Relaxed structures: Ra2LuSbO6

In Ra2LuSbO6, one Ra atom in 8 was replaced by K, Ba or Ac. All runs used one cell of 40 atoms, in which the atoms and the lattice relaxed.

Ra2LuSbO6 (Fm-3m), relaxed in r2SCAN:
{"group": "Fm-3m", "cell": {"a": 8.456}, "sites": [["Lu", "4a", 0, 0, 0], ["O", "24e", 0, 0, 0.2623], ["Ra", "8c", 0.25, 0.25, 0.25], ["Sb", "4b", 0, 0, 0.5]]}

Ra2LuSbO6 (Fm-3m), relaxed in r2SCAN+SOC:
{"group": "Fm-3m", "cell": {"a": 8.453}, "sites": [["Lu", "4a", 0, 0, 0], ["O", "24e", 0, 0, 0.2622], ["Ra", "8c", 0.25, 0.25, 0.25], ["Sb", "4b", 0, 0, 0.5]]}

K substituting for Ra in Ra2LuSbO6 (Fm-3m), 1 in 8, relaxed in r2SCAN:
{"group": "P-43m", "cell": {"a": 8.439}, "sites": [["K", "1b", 0.5, 0.5, 0.5], ["Lu", "4e", 0.2532, 0.2532, 0.2532], ["O", "12i", 0.0118, 0.2498, 0.7501], ["O", "12i", 0.2476, 0.2476, 0.5129], ["Ra", "1a", 0, 0, 0], ["Ra", "3c", 0, 0.5, 0.5], ["Ra", "3d", 0, 0, 0.5], ["Sb", "4e", 0.2506, 0.2506, 0.7494]]}

K substituting for Ra in Ra2LuSbO6 (Fm-3m), 1 in 8, relaxed in PBEsol:
{"group": "P-43m", "cell": {"a": 8.41}, "sites": [["K", "1b", 0.5, 0.5, 0.5], ["Lu", "4e", 0.2528, 0.2528, 0.2528], ["O", "12i", 0.0105, 0.2496, 0.7504], ["O", "12i", 0.2471, 0.2471, 0.5117], ["Ra", "1a", 0, 0, 0], ["Ra", "3c", 0, 0.5, 0.5], ["Ra", "3d", 0, 0, 0.5], ["Sb", "4e", 0.2504, 0.2504, 0.7496]]}

K substituting for Ra in Ra2LuSbO6 (Fm-3m), 1 in 8, relaxed in r2SCAN+SOC:
{"group": "P-43m", "cell": {"a": 8.436}, "sites": [["K", "1b", 0.5, 0.5, 0.5], ["Lu", "4e", 0.2531, 0.2531, 0.2531], ["O", "12i", 0.0117, 0.2499, 0.7501], ["O", "12i", 0.2476, 0.2476, 0.5126], ["Ra", "1a", 0, 0, 0], ["Ra", "3c", 0, 0.5, 0.5], ["Ra", "3d", 0, 0, 0.5], ["Sb", "4e", 0.2507, 0.2507, 0.7493]]}

Ba substituting for Ra in Ra2LuSbO6 (Fm-3m), 1 in 8, relaxed in r2SCAN:
{"group": "P-43m", "cell": {"a": 8.444}, "sites": [["Ba", "1b", 0.5, 0.5, 0.5], ["Lu", "4e", 0.2505, 0.2505, 0.2505], ["O", "12i", 0.0126, 0.2504, 0.7496], ["O", "12i", 0.2515, 0.2515, 0.5118], ["Ra", "1a", 0, 0, 0], ["Ra", "3c", 0, 0.5, 0.5], ["Ra", "3d", 0, 0, 0.5], ["Sb", "4e", 0.2506, 0.2506, 0.7494]]}

Ba substituting for Ra in Ra2LuSbO6 (Fm-3m), 1 in 8, relaxed in PBEsol:
{"group": "P-43m", "cell": {"a": 8.409}, "sites": [["Ba", "1b", 0.5, 0.5, 0.5], ["Lu", "4e", 0.2504, 0.2504, 0.2504], ["O", "12i", 0.0112, 0.2504, 0.7496], ["O", "12i", 0.2515, 0.2515, 0.5106], ["Ra", "1a", 0, 0, 0], ["Ra", "3c", 0, 0.5, 0.5], ["Ra", "3d", 0, 0, 0.5], ["Sb", "4e", 0.2506, 0.2506, 0.7494]]}

Ba substituting for Ra in Ra2LuSbO6 (Fm-3m), 1 in 8, relaxed in r2SCAN+SOC:
{"group": "P-43m", "cell": {"a": 8.442}, "sites": [["Ba", "1b", 0.5, 0.5, 0.5], ["Lu", "4e", 0.2505, 0.2505, 0.2505], ["O", "12i", 0.0125, 0.2505, 0.7495], ["O", "12i", 0.2515, 0.2515, 0.5118], ["Ra", "1a", 0, 0, 0], ["Ra", "3c", 0, 0.5, 0.5], ["Ra", "3d", 0, 0, 0.5], ["Sb", "4e", 0.2506, 0.2506, 0.7494]]}

Ba substituting for Ra in Ra2LuSbO6 (Fm-3m), 1 in 8, relaxed in HSE06:
{"group": "P-43m", "cell": {"a": 8.433}, "sites": [["Ba", "1b", 0.5, 0.5, 0.5], ["Lu", "4e", 0.2506, 0.2506, 0.2506], ["O", "12i", 0.0133, 0.2504, 0.7496], ["O", "12i", 0.2514, 0.2514, 0.5127], ["Ra", "1a", 0, 0, 0], ["Ra", "3c", 0, 0.5, 0.5], ["Ra", "3d", 0, 0, 0.5], ["Sb", "4e", 0.2506, 0.2506, 0.7494]]}

Ac substituting for Ra in Ra2LuSbO6 (Fm-3m), 1 in 8, relaxed in r2SCAN:
{"group": "P-43m", "cell": {"a": 8.475}, "sites": [["Ac", "1b", 0.5, 0.5, 0.5], ["Lu", "4e", 0.2496, 0.2496, 0.2496], ["O", "12i", 0.0114, 0.2521, 0.7479], ["O", "12i", 0.2587, 0.2587, 0.5086], ["Ra", "1a", 0, 0, 0], ["Ra", "3c", 0, 0.5, 0.5], ["Ra", "3d", 0, 0, 0.5], ["Sb", "4e", 0.2517, 0.2517, 0.7483]]}

Ac substituting for Ra in Ra2LuSbO6 (Fm-3m), 1 in 8, relaxed in PBEsol:
{"group": "P-43m", "cell": {"a": 8.441}, "sites": [["Ac", "1b", 0.5, 0.5, 0.5], ["Lu", "4e", 0.2495, 0.2495, 0.2495], ["O", "12i", 0.0103, 0.2521, 0.7479], ["O", "12i", 0.2591, 0.2591, 0.5075], ["Ra", "1a", 0, 0, 0], ["Ra", "3c", 0, 0.5, 0.5], ["Ra", "3d", 0, 0, 0.5], ["Sb", "4e", 0.2517, 0.2517, 0.7483]]}

Ac substituting for Ra in Ra2LuSbO6 (Fm-3m), 1 in 8, relaxed in r2SCAN+SOC:
{"group": "P-43m", "cell": {"a": 8.478}, "sites": [["Ac", "1b", 0.5, 0.5, 0.5], ["Lu", "4e", 0.2496, 0.2496, 0.2496], ["O", "12i", 0.0112, 0.2522, 0.7478], ["O", "12i", 0.2586, 0.2586, 0.5085], ["Ra", "1a", 0, 0, 0], ["Ra", "3c", 0, 0.5, 0.5], ["Ra", "3d", 0, 0, 0.5], ["Sb", "4e", 0.2516, 0.2516, 0.7484]]}

Ac substituting for Ra in Ra2LuSbO6 (Fm-3m), 1 in 8, relaxed in HSE06:
{"group": "P-43m", "cell": {"a": 8.469}, "sites": [["Ac", "1b", 0.5, 0.5, 0.5], ["Lu", "4e", 0.2496, 0.2496, 0.2496], ["O", "12i", 0.0125, 0.2523, 0.7477], ["O", "12i", 0.2587, 0.2587, 0.5095], ["Ra", "1a", 0, 0, 0], ["Ra", "3c", 0, 0.5, 0.5], ["Ra", "3d", 0, 0, 0.5], ["Sb", "4e", 0.2518, 0.2518, 0.7482]]}
